Relaxed crystal structures

Li2MgMn3N3 (P21/m), relaxed in r2SCAN:
{"group": "P2_1/m", "cell": {"a": 2.949, "b": 11.901, "c": 5.543, "beta": 93}, "sites": [["Li", "4f", 0.2384, 0.0778, 0.0111], ["Mg", "2e", 0.7453, 0.25, 0.2153], ["Mn", "2e", 0.6923, 0.25, 0.727], ["Mn", "4f", 0.2851, 0.0902, 0.4922], ["N", "2e", 0.212, 0.25, 0.9476], ["N", "4f", 0.2476, 0.5528, 0.7257]]}

LiMgMn3N3 (P21/m), relaxed in r2SCAN:
{"group": "P2_1/m", "cell": {"a": 10.847, "b": 3.384, "c": 5.235, "beta": 87.05}, "sites": [["Mn", "2e", 0.2563, 0.25, -0.0935], ["Mn", "2e", 0.5758, 0.25, 0.1087], ["Mn", "2e", 0.9192, 0.25, 0.1007], ["Mg", "2e", 0.2124, 0.25, 0.4202], ["Li", "2e", 0.6012, 0.25, 0.6169], ["N", "2e", 0.1026, 0.25, 0.1203], ["N", "2e", 0.3917, 0.25, 0.1567], ["N", "2e", 0.7398, 0.25, 0.3324]]}

Li2Mn3N3 (Pmmn), relaxed in r2SCAN:
{"group": "Pmmn", "origin": 2, "cell": {"a": 10.379, "b": 3.52, "c": 5.042}, "sites": [["Mn", "2a", 0.25, 0.25, 0.0891], ["Mn", "4f", 0.5806, 0.25, -0.0547], ["Li", "4f", 0.6087, 0.25, 0.4409], ["N", "4f", 0.0626, 0.25, 0.2246], ["N", "2b", 0.25, 0.75, 0.8733]]}

Li5Mn6N6 (Pmm2), relaxed in r2SCAN:
{"group": "Pmm2", "cell": {"a": 10.844, "b": 3.332, "c": 5.018}, "sites": [["Mn", "1a", 0, 0, 0.045], ["Mn", "2f", 0.17, 0.5, -0.0013], ["Mn", "2e", 0.3363, 0, 1.0365], ["Mn", "1d", 0.5, 0.5, 1.0156], ["Li", "2f", 0.1184, 0.5, 0.4925], ["Li", "2e", 0.3123, 0, 0.539], ["Li", "1d", 0.5, 0.5, 0.5158], ["N", "2e", 0.172, 0, 0.2363], ["N", "1c", 0.5, 0, 0.251], ["N", "1b", 0, 0.5, 0.817], ["N", "2f", 0.338, 0.5, 0.7991]]}

Li5Mn6N6 (C222), relaxed in r2SCAN:
{"group": "C222", "cell": {"a": 4.944, "b": 14.818, "c": 5.041}, "sites": [["Mn", "2a", 0, 0, 0], ["Mn", "2b", 0, 0.5, 0], ["Mn", "4g", 0, 0.1678, 0], ["Mn", "4g", 0, 0.3338, 0], ["Li", "2c", 0.5, 0, 0.5], ["Li", "4h", 0, 0.1088, 0.5], ["Li", "4h", 0, 0.3086, 0.5], ["N", "8l", 0.261, 0.0839, 0.2138], ["N", "4k", 0.25, 0.25, 0.7844]]}

Li5Mn6N6 (I4/mmm), relaxed in r2SCAN:
{"group": "I4/mmm", "cell": {"a": 3.555, "c": 30.832}, "sites": [["Li", "2a", 0, 0, 0], ["Li", "8g", 0, 0.5, 0.1691], ["Mn", "8g", 0, 0.5, 0.0883], ["Mn", "4d", 0, 0.5, 0.25], ["N", "4e", 0, 0, 0.0613], ["N", "4e", 0, 0, 0.3743], ["N", "4e", 0, 0, 0.2128]]}

Li3Mn3CN2 (P4/nmm), relaxed in r2SCAN:
{"group": "P4/nmm", "origin": 2, "cell": {"a": 3.51, "c": 14.964}, "sites": [["Mn", "2a", 0.75, 0.25, 0], ["Mn", "4f", 0.75, 0.25, 0.332], ["Li", "4f", 0.75, 0.25, 0.1669], ["Li", "2b", 0.75, 0.25, 0.5], ["N", "2c", 0.25, 0.25, 0.0775], ["N", "2c", 0.25, 0.25, 0.7427], ["C", "2c", 0.25, 0.25, 0.3995]]}

Li5Mn6N6 (C2/m), relaxed in r2SCAN:
{"group": "C2/m", "cell": {"a": 4.856, "b": 32.287, "c": 3.034, "beta": 127.36}, "sites": [["Li", "2a", 0, 0, 0], ["Li", "4g", 0, 0.1856, 0], ["Li", "4g", 0, 0.3672, 0], ["Mn", "4g", 0, 0.0884, 0], ["Mn", "4g", 0, 0.2692, 0], ["Mn", "4g", 0, 0.4503, 0], ["N", "4h", 0, 0.0472, 0.5], ["N", "4h", 0, 0.2251, 0.5], ["N", "4h", 0, 0.4065, 0.5]]}

Li3Mn2RhP3 (P4/nmm), relaxed in r2SCAN:
{"group": "P4/nmm", "origin": 2, "cell": {"a": 4.051, "c": 17.399}, "sites": [["Rh", "2a", 0.75, 0.25, 0], ["Mn", "4f", 0.75, 0.25, 0.3298], ["Li", "4f", 0.75, 0.25, 0.1604], ["Li", "2b", 0.75, 0.25, 0.5], ["P", "2c", 0.25, 0.25, 0.068], ["P", "2c", 0.25, 0.25, 0.7496], ["P", "2c", 0.25, 0.25, 0.4089]]}

Li3Mn2CoP3 (P4/nmm), relaxed in r2SCAN:
{"group": "P4/nmm", "origin": 2, "cell": {"a": 3.976, "c": 17.29}, "sites": [["Co", "2a", 0.75, 0.25, 0], ["Mn", "4f", 0.75, 0.25, 0.327], ["Li", "4f", 0.75, 0.25, 0.1547], ["Li", "2b", 0.75, 0.25, 0.5], ["P", "2c", 0.25, 0.25, 0.059], ["P", "2c", 0.25, 0.25, 0.7539], ["P", "2c", 0.25, 0.25, 0.4079]]}
